Relaxed point defects in ZnBeSe2 (Pmn21)

Each is one defect in a periodic cell, named by the atoms that it adds and removes. Nearby atoms may have rearranged, and its site needn't be the most stable one. Unless it was free, the lattice is the bulk crystal's, which may come from another functional.

Se in place of one Be atom (Be47Se97Zn48, charge +2), relaxed in r2SCAN:
192
Lattice="-7.6062 0 6.2814 7.6062 0 6.2814 0 39.9109 0" pbc="T T T"
Zn -0.002 0.495 0.041
Zn -0.002 7.531 0.03
Be -0.001 33.435 0.015
Se -1.9 10.575 2.245
Se 0.006 20.385 2.228
Se -1.897 23.888 2.207
Se 1.903 23.888 2.208
Se -1.901 30.061 2.245
Se 1.903 30.061 2.245
Se -0.001 33.513 2.244
Se 1.903 10.587 2.251
Se 0.021 14.141 2.263
Se -0.002 0.72 2.431
Se -1.903 4.328 2.43
Se 1.899 4.329 2.43
Se -1.912 17.289 2.41
Se 1.927 17.291 2.411
Se 0.002 26.989 2.433
Se -1.903 37.042 2.428
Se 1.9 37.042 2.428
Se -0.002 7.488 2.472
Zn -1.914 12.881 2.993
Be 0.007 16.257 2.986
Be 0.004 9.624 3.11
Zn 1.948 12.876 3.08
Be -1.901 19.458 3.065
Be 1.913 19.457 3.063
Zn 0.003 22.695 3.115
Be -1.899 25.938 3.101
Be 1.903 25.938 3.102
Be 0.001 29.127 3.094
Zn -3.806 3.041 3.183
Zn -0.002 3.04 3.183
Zn 3.801 3.041 3.184
Be -1.899 6.424 3.169
Be 1.896 6.425 3.169
Zn -1.902 32.326 3.157
Zn 1.901 32.326 3.157
Zn -3.805 35.753 3.162
Zn -0.002 35.753 3.162
Zn 3.801 35.753 3.162
Zn -1.904 39.354 3.177
Zn 1.9 39.354 3.177
Se 3.815 16.051 5.349
Se 0.027 16.423 5.252
Se -5.717 6.346 5.391
Se 5.712 6.346 5.392
Se -1.893 6.358 5.395
Se 1.895 6.356 5.394
Se -3.826 9.778 5.395
Se 0.002 9.841 5.401
Se 3.827 9.784 5.393
Se -3.781 16.054 5.358
Se -5.697 19.604 5.364
Se -1.918 19.647 5.359
Se 1.921 19.625 5.362
Se 5.709 19.6 5.364
Se -5.705 25.808 5.352
Se -1.899 25.806 5.352
Se 1.903 25.805 5.352
Se 5.708 25.806 5.352
Se -3.803 29.305 5.383
Se 0 29.306 5.383
Se 3.804 29.305 5.383
Se -2.231 12.747 5.463
Se 2.179 12.781 5.495
Se -3.805 2.824 5.577
Se -0.003 2.821 5.575
Se 3.799 2.823 5.577
Se -5.757 12.91 5.612
Se 5.738 12.911 5.627
Se -3.806 22.709 5.566
Se 0.005 22.696 5.569
Se 3.811 22.703 5.566
Se -5.705 32.398 5.6
Se -1.902 32.397 5.6
Se 1.901 32.397 5.6
Se 5.704 32.398 5.6
Se -3.804 35.545 5.561
Se -0.001 35.545 5.561
Se 3.801 35.545 5.561
Se -5.705 39.146 5.569
Se -1.904 39.147 5.569
Se 1.9 39.147 5.569
Se 5.701 39.145 5.569
Be 1.94 10.713 6.249
Be 5.717 10.74 6.24
Be 3.872 14.005 6.245
Zn -5.674 17.34 6.235
Zn 5.697 17.335 6.238
Be -3.812 20.592 6.22
Be 0.004 20.575 6.225
Be 3.822 20.585 6.219
Be -5.706 23.773 6.238
Be -1.898 23.77 6.237
Be 1.906 23.77 6.238
Be 5.713 23.77 6.238
Be -5.704 30.246 6.242
Be -1.902 30.246 6.242
Be 1.902 30.246 6.242
Be 5.704 30.247 6.242
Zn -3.804 0.501 6.322
Zn -0.002 0.5 6.322
Zn 3.801 0.5 6.322
Zn -5.709 4.09 6.314
Zn -1.902 4.095 6.312
Zn 1.896 4.095 6.312
Zn 5.705 4.089 6.315
Zn -3.811 7.485 6.316
Zn 0.003 7.543 6.308
Zn 3.809 7.495 6.312
Be -5.717 10.744 6.252
Be -1.926 10.653 6.267
Be -3.93 14.022 6.255
Se -0.34 14.196 6.338
Zn -1.983 17.417 6.282
Zn 2.042 17.398 6.301
Zn -3.802 27.023 6.257
Zn 0.002 27.025 6.257
Zn 3.805 27.024 6.257
Be -3.804 33.436 6.297
Be -0.001 33.436 6.297
Be 3.802 33.436 6.297
Zn -5.705 36.821 6.315
Zn -1.902 36.822 6.315
Zn 1.9 36.822 6.315
Zn 5.703 36.82 6.315
Se -1.906 10.594 8.542
Se 1.913 10.581 8.536
Se -3.782 14.152 8.486
Se 3.794 14.157 8.491
Se -3.795 20.393 8.506
Se 0.006 20.388 8.508
Se 3.809 20.394 8.505
Se -1.897 23.888 8.488
Se 1.903 23.889 8.488
Se -1.901 30.061 8.527
Se 1.903 30.061 8.527
Se -3.804 33.513 8.525
Se -0.001 33.513 8.525
Se 3.802 33.513 8.525
Se -3.805 0.722 8.713
Se -0.002 0.72 8.713
Se 3.801 0.722 8.713
Se -1.903 4.328 8.71
Se 1.898 4.328 8.71
Se 3.804 7.471 8.75
Se -1.891 17.281 8.722
Se 1.912 17.283 8.734
Se -3.801 26.988 8.714
Se 0.002 26.989 8.714
Se 3.805 26.988 8.714
Se -1.903 37.042 8.709
Se 1.9 37.042 8.709
Se -3.804 7.476 8.753
Se -0.002 7.49 8.75
Se 0.018 14.127 8.843
Be -1.9 6.423 9.449
Be 1.896 6.424 9.447
Be -3.809 9.61 9.388
Be 0.002 9.621 9.399
Be 3.807 9.602 9.384
Zn 2.014 12.821 9.446
Be -3.797 16.212 9.381
Be 3.815 16.213 9.39
Be -1.895 19.458 9.356
Be 1.911 19.462 9.357
Zn -3.8 22.7 9.395
Zn 0.003 22.696 9.397
Zn 3.805 22.701 9.395
Be -1.899 25.938 9.383
Be 1.903 25.939 9.382
Be -3.802 29.126 9.376
Be 0.001 29.127 9.375
Be 3.804 29.126 9.376
Zn -1.903 32.326 9.438
Zn 1.901 32.326 9.438
Zn -0.002 35.753 9.443
Zn -0.002 3.039 9.465
Zn -1.994 12.845 9.469
Be 0.004 16.288 9.46
Zn -1.903 39.354 9.459
Zn 1.9 39.354 9.459
Se 0.004 9.814 11.676
Se 0.014 16.087 11.695
Se 0 29.307 11.664
Se 0.004 22.69 11.85
Se -0.001 35.545 11.843
Se -0.002 2.817 11.858
Be -0.008 14.018 12.548
Be 0.006 20.563 12.501
Zn 0.001 27.026 12.539

Se in place of one Be atom (Be47Se97Zn48, charge +1, atomic moments summing to 0.7 μB), loosely relaxed in r2SCAN:
192
Lattice="-7.6062 0 6.2814 7.6062 0 6.2814 0 39.9109 0" pbc="T T T"
Zn 0 0.487 0.048
Zn 0.001 7.532 0.029
Be 0 33.44 0.016
Se -1.901 10.573 2.244
Se 0.008 20.375 2.222
Se -1.895 23.879 2.206
Se 1.901 23.88 2.206
Se -1.9 30.063 2.24
Se 1.904 30.063 2.24
Se 0 33.514 2.241
Se 1.898 10.588 2.253
Se 0.012 14.145 2.271
Se -0.001 0.72 2.435
Se -1.9 4.328 2.433
Se 1.902 4.33 2.434
Se -1.916 17.29 2.409
Se 1.935 17.295 2.395
Se 0.003 26.985 2.431
Se -1.902 37.042 2.431
Se 1.901 37.042 2.431
Se 0.004 7.492 2.472
Zn -1.915 12.874 3.002
Be 0.014 16.265 2.981
Be 0.003 9.625 3.115
Zn 1.931 12.876 3.097
Be -1.904 19.455 3.059
Be 1.921 19.454 3.059
Zn 0.002 22.679 3.109
Be -1.897 25.933 3.097
Be 1.904 25.933 3.097
Be 0.002 29.126 3.086
Zn -3.803 3.036 3.189
Zn 0.001 3.034 3.189
Zn 3.804 3.036 3.188
Be -1.895 6.422 3.167
Be 1.901 6.425 3.168
Zn -1.901 32.334 3.154
Zn 1.902 32.334 3.154
Zn -3.804 35.757 3.164
Zn 0 35.757 3.165
Zn 3.803 35.757 3.164
Zn -1.903 39.352 3.184
Zn 1.901 39.352 3.184
Se 0.047 16.444 5.229
Se 3.821 16.055 5.349
Se -5.706 25.807 5.35
Se -1.898 25.806 5.35
Se 5.709 25.806 5.35
Se -5.716 6.346 5.388
Se -1.894 6.357 5.392
Se 1.896 6.358 5.392
Se 5.715 6.352 5.389
Se -3.837 9.771 5.4
Se -0.002 9.835 5.405
Se 3.817 9.79 5.396
Se -3.772 16.049 5.36
Se -5.695 19.603 5.358
Se -1.916 19.643 5.353
Se 1.926 19.635 5.356
Se 5.711 19.6 5.355
Se 1.903 25.805 5.35
Se -3.802 29.305 5.377
Se 0.001 29.306 5.377
Se 3.805 29.305 5.377
Se -2.241 12.729 5.461
Se 2.112 12.822 5.525
Se -3.802 2.826 5.581
Se 0 2.82 5.58
Se 3.802 2.826 5.58
Se -5.764 12.905 5.623
Se 5.723 12.922 5.628
Se -3.806 22.708 5.566
Se 0.005 22.696 5.563
Se 3.814 22.706 5.565
Se -5.704 32.4 5.597
Se -1.901 32.399 5.597
Se 1.901 32.399 5.597
Se 5.704 32.4 5.597
Se -3.803 35.546 5.562
Se 0 35.547 5.562
Se 3.802 35.546 5.561
Se -5.703 39.146 5.574
Se -1.902 39.146 5.574
Se 1.903 39.146 5.574
Se 5.703 39.145 5.574
Be 1.929 10.731 6.248
Be 5.702 10.751 6.24
Zn -5.663 17.34 6.224
Zn 5.699 17.338 6.239
Be -3.807 20.589 6.211
Be 0.004 20.575 6.218
Be 3.822 20.587 6.21
Be -5.706 23.774 6.234
Be -1.898 23.772 6.234
Be 1.906 23.771 6.234
Be 5.714 23.771 6.234
Be -5.703 30.255 6.234
Be -1.901 30.254 6.234
Be 1.903 30.254 6.234
Be 5.705 30.255 6.234
Zn -3.802 0.492 6.331
Zn 0.001 0.489 6.331
Zn 3.803 0.492 6.331
Zn -5.707 4.085 6.317
Zn -1.898 4.088 6.316
Zn 1.899 4.089 6.315
Zn 5.705 4.088 6.317
Zn -3.811 7.478 6.317
Zn 0.003 7.536 6.31
Zn 3.811 7.491 6.309
Be -1.934 10.649 6.263
Be -5.726 10.74 6.254
Be -3.928 14.003 6.257
Be 3.848 14.007 6.254
Be 7.593 14.019 6.277
Zn -1.961 17.409 6.271
Zn 2.046 17.407 6.293
Zn -3.802 27.031 6.251
Zn 0.002 27.034 6.253
Zn 3.805 27.032 6.252
Be -3.803 33.44 6.297
Be 0 33.44 6.298
Be 3.803 33.44 6.297
Zn -5.704 36.817 6.323
Zn -1.902 36.818 6.323
Zn 1.901 36.818 6.323
Zn 5.704 36.815 6.323
Se -0.398 14.236 6.374
Se -1.901 10.597 8.542
Se 1.911 10.58 8.538
Se -3.79 14.148 8.496
Se 3.791 14.156 8.503
Se -3.791 20.392 8.5
Se 0.008 20.378 8.502
Se 3.809 20.396 8.498
Se -1.896 23.88 8.487
Se 1.9 23.882 8.486
Se -1.9 30.063 8.521
Se 1.903 30.062 8.521
Se -3.803 33.514 8.522
Se 0 33.514 8.523
Se 3.803 33.514 8.522
Se -3.803 0.722 8.717
Se -0.001 0.72 8.717
Se 3.803 0.722 8.717
Se -1.9 4.33 8.714
Se 1.9 4.328 8.713
Se -1.889 17.272 8.716
Se 1.916 17.283 8.727
Se -3.8 26.983 8.711
Se 0.002 26.986 8.712
Se 3.806 26.983 8.711
Se -1.902 37.042 8.712
Se 1.901 37.042 8.712
Se -3.801 7.486 8.755
Se 0.001 7.495 8.752
Se 3.808 7.475 8.751
Se 0.035 14.112 8.869
Be -1.895 19.446 9.348
Be -1.899 6.424 9.447
Be 1.9 6.422 9.445
Be -3.807 9.619 9.389
Be 0.003 9.622 9.402
Be 3.804 9.602 9.387
Be -3.797 16.212 9.378
Be 3.814 16.212 9.393
Be 1.914 19.457 9.351
Zn -3.8 22.698 9.394
Zn 0.002 22.682 9.393
Zn 3.803 22.701 9.395
Be -1.897 25.933 9.378
Be 1.903 25.934 9.378
Be -3.801 29.125 9.367
Be 0.002 29.127 9.367
Be 3.805 29.125 9.367
Zn -1.901 32.334 9.435
Zn 1.902 32.334 9.435
Zn 0 35.757 9.446
Zn 0 3.034 9.471
Zn 2.02 12.809 9.461
Zn -1.989 12.853 9.474
Be 0.008 16.274 9.462
Zn -1.903 39.352 9.466
Zn 1.901 39.353 9.466
Se -0.012 9.818 11.682
Se 0.013 16.09 11.693
Se 0.001 29.307 11.658
Se 0.004 22.688 11.846
Se 0 35.546 11.844
Se -0.002 2.82 11.862
Be 0.006 20.56 12.495
Zn 0.001 27.035 12.535

Zn in place of one Se atom (Be48Se95Zn49, charge +2), relaxed in r2SCAN:
192
Lattice="-7.6062 0 6.2814 7.6062 0 6.2814 0 39.9109 0" pbc="T T T"
Zn -0.002 7.651 0.019
Be -0.001 33.395 0.006
Se -1.902 10.632 2.244
Se 1.901 10.632 2.246
Se -0.002 14.145 2.218
Se 0 20.348 2.236
Se -1.902 23.852 2.214
Se 1.902 23.852 2.214
Se -1.903 30.026 2.241
Se 1.902 30.026 2.241
Se 0 33.474 2.236
Se -1.969 4.404 2.401
Se 1.965 4.402 2.404
Se -1.902 17.256 2.431
Se 1.901 17.256 2.432
Se 0 26.952 2.43
Se -1.88 36.968 2.405
Se 1.879 36.967 2.404
Se -0.001 7.527 2.462
Zn 0.002 0.828 2.587
Be -0.001 9.719 3.1
Zn -1.903 12.955 3.12
Zn 1.901 12.956 3.119
Be -0.001 16.208 3.106
Be -1.901 19.402 3.087
Be 1.901 19.403 3.086
Zn 0 22.632 3.115
Be -1.902 25.882 3.104
Be 1.902 25.883 3.104
Be 0 29.065 3.094
Zn -3.824 3.102 3.213
Zn 3.823 3.101 3.212
Be -1.917 6.553 3.173
Be 1.914 6.552 3.174
Zn -1.904 32.258 3.153
Zn 1.904 32.258 3.153
Zn 0 35.648 3.199
Zn 3.825 35.681 3.157
Zn -2.151 39.141 3.235
Zn 2.148 39.138 3.237
Zn -0.002 3.51 3.29
Se -5.709 6.426 5.383
Se -1.901 6.419 5.394
Se 1.898 6.42 5.394
Se 5.705 6.426 5.382
Se -3.804 9.881 5.387
Se 0 9.884 5.388
Se 3.802 9.881 5.387
Se -3.803 16.057 5.357
Se 0 16.058 5.357
Se 3.802 16.057 5.357
Se -5.705 19.561 5.377
Se -1.902 19.563 5.378
Se 1.901 19.562 5.377
Se 5.705 19.563 5.378
Se -5.705 25.764 5.356
Se -1.901 25.764 5.356
Se 1.902 25.764 5.356
Se 5.705 25.764 5.356
Se -3.804 29.28 5.38
Se 0 29.28 5.38
Se 3.803 29.281 5.38
Se -3.79 2.868 5.594
Se 0 2.853 5.557
Se 3.786 2.868 5.593
Se -5.706 12.957 5.574
Se -1.902 12.958 5.576
Se 1.901 12.956 5.574
Se 5.704 12.957 5.576
Se -3.803 22.653 5.571
Se 0 22.653 5.571
Se 3.803 22.653 5.571
Se -5.703 32.386 5.592
Se -1.9 32.383 5.592
Se 1.9 32.383 5.592
Se 5.702 32.385 5.592
Se -3.794 35.544 5.558
Se 0 35.539 5.586
Se 3.792 35.544 5.558
Se -5.689 39.168 5.625
Se -1.88 39.17 5.579
Se 1.876 39.171 5.581
Se 5.686 39.167 5.625
Be -5.705 10.846 6.241
Be -1.902 10.847 6.239
Be 1.901 10.847 6.241
Be 5.703 10.846 6.24
Be -3.804 14.03 6.247
Be 0 14.032 6.247
Be 3.802 14.031 6.247
Be -3.804 20.511 6.227
Be 0 20.511 6.228
Be 3.803 20.51 6.228
Be -5.705 23.705 6.245
Be -1.901 23.705 6.244
Be 1.901 23.705 6.245
Be 5.705 23.705 6.244
Be -5.704 30.201 6.234
Be -1.902 30.199 6.234
Be 1.901 30.199 6.234
Be 5.704 30.2 6.234
Zn -3.779 0.566 6.309
Zn -0.002 0.558 6.344
Zn 3.777 0.566 6.308
Zn -5.671 4.222 6.279
Zn -1.907 4.21 6.316
Zn 1.905 4.212 6.315
Zn 5.665 4.223 6.276
Zn -3.808 7.65 6.298
Zn -0.002 7.655 6.303
Zn 3.804 7.65 6.298
Zn -5.704 17.283 6.258
Zn -1.902 17.284 6.257
Zn 1.902 17.284 6.258
Zn 5.704 17.284 6.257
Zn -3.803 26.961 6.254
Zn 0 26.961 6.255
Zn 3.803 26.961 6.254
Be -3.8 33.394 6.294
Be 0 33.387 6.305
Be 3.799 33.393 6.294
Zn -5.71 36.775 6.286
Zn -1.901 36.791 6.334
Zn 1.9 36.791 6.334
Zn 5.708 36.775 6.287
Se -1.901 10.633 8.526
Se 1.898 10.63 8.528
Se -3.802 14.146 8.5
Se -0.001 14.146 8.499
Se 3.803 14.146 8.5
Se -3.804 20.348 8.517
Se -0.001 20.346 8.518
Se 3.805 20.347 8.518
Se -1.901 23.852 8.495
Se 1.901 23.852 8.496
Se -1.901 30.03 8.523
Se 1.901 30.03 8.523
Se -3.801 33.483 8.518
Se 0 33.498 8.525
Se 3.801 33.484 8.518
Se -0.002 0.742 8.738
Se -3.842 0.756 8.715
Se 3.838 0.757 8.714
Se -1.88 4.347 8.725
Se 1.879 4.347 8.723
Se -3.794 7.532 8.74
Se 0 7.523 8.739
Se 3.791 7.532 8.738
Se -1.901 17.258 8.712
Se 1.901 17.258 8.714
Se -3.802 26.953 8.71
Se 0 26.954 8.711
Se 3.802 26.952 8.71
Se -1.915 37.06 8.724
Se 1.915 37.06 8.723
Be -1.896 6.508 9.439
Be 1.895 6.507 9.44
Be -3.801 9.722 9.381
Be -0.003 9.712 9.382
Be 3.8 9.721 9.381
Zn -1.901 12.956 9.402
Zn 1.9 12.956 9.401
Be -3.803 16.209 9.387
Be 0 16.209 9.387
Be 3.802 16.209 9.387
Be -1.903 19.403 9.369
Be 1.902 19.405 9.368
Zn -3.803 22.632 9.397
Zn 0 22.63 9.396
Zn 3.803 22.631 9.397
Be -1.901 25.882 9.385
Be 1.901 25.882 9.385
Be -3.802 29.066 9.375
Be 0 29.068 9.375
Be 3.802 29.066 9.375
Zn -1.897 32.265 9.435
Zn 1.896 32.265 9.435
Zn 0 35.721 9.412
Zn 3.781 35.681 9.439
Zn 0 3.073 9.512
Zn -1.907 39.348 9.478
Zn 1.904 39.349 9.478
Se 0 16.058 11.638
Se -0.001 9.881 11.67
Se 0.001 29.281 11.662
Se -0.001 35.535 11.819
Se 0 22.653 11.852
Se -0.003 2.879 11.954
Zn -0.002 0.546 12.411
Be 0 14.031 12.529
Be 0.001 20.511 12.509
Zn 0 26.962 12.536

Zn in place of one Se atom (Be48Se95Zn49, charge -2), relaxed in r2SCAN:
192
Lattice="-7.6062 0 6.2814 7.6062 0 6.2814 0 39.9109 0" pbc="T T T"
Zn -0.001 7.56 0.037
Se -0.001 14.161 2.225
Se -0.002 20.353 2.23
Se -1.903 23.846 2.207
Se 1.901 23.847 2.207
Se -1.91 30.017 2.239
Se 1.901 30.023 2.24
Se -0.016 33.43 2.229
Se -1.908 10.661 2.261
Se 1.901 10.659 2.259
Zn -0.369 1.147 2.367
Se 1.907 4.441 2.447
Se -2.001 4.553 2.427
Se -1.903 17.267 2.431
Se 1.901 17.267 2.431
Se -0.002 26.944 2.429
Se 1.866 36.923 2.395
Se -1.955 36.959 2.449
Se -0.003 7.571 2.485
Zn 1.085 39.242 2.75
Be -0.001 9.682 3.117
Zn -1.904 12.92 3.125
Zn 1.901 12.918 3.126
Be -0.001 16.192 3.101
Be -1.904 19.399 3.077
Be 1.901 19.399 3.077
Zn -0.001 22.642 3.108
Be -1.903 25.899 3.098
Be 1.9 25.899 3.098
Be -0.003 29.103 3.079
Zn 1.905 32.336 3.15
Zn -0.053 35.704 3.132
Zn -3.737 2.983 3.16
Zn 3.741 2.982 3.173
Zn -0.106 3.244 3.175
Be 1.919 6.491 3.184
Be -1.953 6.569 3.188
Zn -1.925 32.323 3.156
Zn 3.799 35.77 3.195
Zn -1.418 39.207 3.432
Se -5.703 6.4 5.414
Se -1.907 6.417 5.416
Se 1.907 6.405 5.417
Se 5.709 6.4 5.405
Se -3.809 9.884 5.409
Se -0.004 9.884 5.406
Se 3.803 9.882 5.405
Se -3.805 16.069 5.356
Se -0.002 16.071 5.356
Se 3.802 16.069 5.357
Se -5.707 19.565 5.37
Se -1.902 19.566 5.37
Se 1.9 19.565 5.37
Se 5.704 19.566 5.37
Se -5.706 25.762 5.354
Se -1.904 25.762 5.354
Se 1.902 25.761 5.354
Se 5.702 25.762 5.355
Se -3.806 29.27 5.374
Se 0.001 29.269 5.375
Se 3.798 29.272 5.374
Se -5.472 39.014 5.375
Se 1.946 39.208 5.383
Se -3.777 35.485 5.548
Se -3.791 2.834 5.58
Se 3.842 2.85 5.594
Se 0.03 2.905 5.605
Se -5.709 12.969 5.589
Se -1.903 12.967 5.587
Se 1.898 12.968 5.588
Se 5.703 12.967 5.586
Se -3.804 22.652 5.567
Se -0.002 22.651 5.566
Se 3.801 22.652 5.566
Se -5.71 32.363 5.592
Se -1.895 32.359 5.599
Se 1.897 32.378 5.592
Se 5.693 32.37 5.589
Se -0.006 35.538 5.551
Se 3.803 35.554 5.585
Se 5.901 39.217 5.605
Se -1.872 39.152 5.783
Be -5.708 10.805 6.245
Be -1.905 10.804 6.245
Be 1.898 10.804 6.242
Be 5.701 10.804 6.245
Be -3.805 20.516 6.215
Be -0.001 20.516 6.217
Be 3.802 20.516 6.216
Be -5.706 23.726 6.233
Be -1.903 23.726 6.233
Be 1.9 23.725 6.233
Be 5.703 23.726 6.233
Be -5.709 30.244 6.235
Be -1.9 30.24 6.236
Be 5.697 30.249 6.235
Be 1.899 30.253 6.235
Zn 1.883 36.954 6.23
Zn 0.106 0.531 6.324
Zn 3.875 0.462 6.304
Zn -5.72 4.089 6.334
Zn -1.89 4.096 6.333
Zn 1.937 4.097 6.35
Zn 5.772 4.085 6.342
Zn -3.807 7.56 6.325
Zn 0.002 7.561 6.318
Zn 3.809 7.558 6.317
Be -3.805 14.012 6.252
Be -0.003 14.015 6.251
Be 3.801 14.012 6.251
Zn -5.706 17.273 6.254
Zn -1.904 17.273 6.254
Zn 1.901 17.273 6.254
Zn 5.702 17.273 6.254
Zn -3.805 27.008 6.251
Zn 0 27.006 6.251
Zn 3.802 27.009 6.251
Be -3.799 33.428 6.295
Be 7.596 33.442 6.285
Be 0.002 33.467 6.299
Be 3.794 33.465 6.297
Zn -5.676 36.794 6.291
Zn 5.708 36.925 6.319
Zn -3.801 0.522 6.436
Zn -1.906 36.827 6.389
Zn -7.122 0.325 6.615
Se -1.898 10.65 8.542
Se 1.879 10.669 8.539
Se -3.804 14.159 8.506
Se -0.007 14.166 8.505
Se 3.798 14.161 8.506
Se -3.805 20.354 8.509
Se -0.001 20.353 8.511
Se 3.802 20.355 8.509
Se -1.904 23.845 8.488
Se 1.9 23.845 8.488
Se -1.901 30.027 8.523
Se 1.891 30.026 8.521
Se -3.803 33.486 8.523
Se -0.012 33.522 8.526
Se 3.78 33.461 8.52
Se 1.878 37.037 8.634
Se 4.08 0.667 8.711
Se 0.036 0.763 8.725
Se -1.937 4.349 8.731
Se 1.934 4.359 8.744
Se -1.905 17.27 8.712
Se 1.899 17.268 8.712
Se -3.804 26.944 8.712
Se -0.004 26.942 8.711
Se 3.799 26.942 8.712
Se -4.043 0.654 8.794
Se -0.003 7.523 8.763
Se -3.793 7.567 8.768
Se 3.764 7.61 8.765
Se -1.934 37.062 8.775
Zn 2.037 39.426 9.31
Be -3.798 9.681 9.402
Be -0.004 9.653 9.402
Be 3.774 9.711 9.402
Zn -1.902 12.912 9.407
Zn 1.891 12.927 9.41
Be -3.804 16.191 9.383
Be -0.004 16.195 9.383
Be 3.8 16.192 9.383
Be -1.904 19.401 9.359
Be 1.901 19.4 9.358
Zn -3.805 22.641 9.39
Zn -0.001 22.641 9.39
Zn 3.802 22.642 9.391
Be -1.904 25.897 9.38
Be 1.898 25.897 9.38
Be -3.804 29.104 9.359
Be -0.004 29.1 9.362
Be 3.795 29.101 9.359
Zn -1.9 32.343 9.427
Zn 1.872 32.338 9.429
Zn 3.742 35.754 9.424
Zn 0.006 3.097 9.511
Be -1.912 6.44 9.462
Be 1.91 6.45 9.47
Zn -0.014 35.826 9.453
Zn -1.97 39.487 9.498
Se -0.002 16.072 11.638
Se -0.004 9.88 11.686
Se -0.006 29.271 11.658
Se -0.002 22.652 11.848
Se -0.013 35.522 11.844
Se 0.034 2.796 11.872
Be -0.003 14.014 12.533
Be -0.001 20.517 12.499
Zn -0.001 27.007 12.532
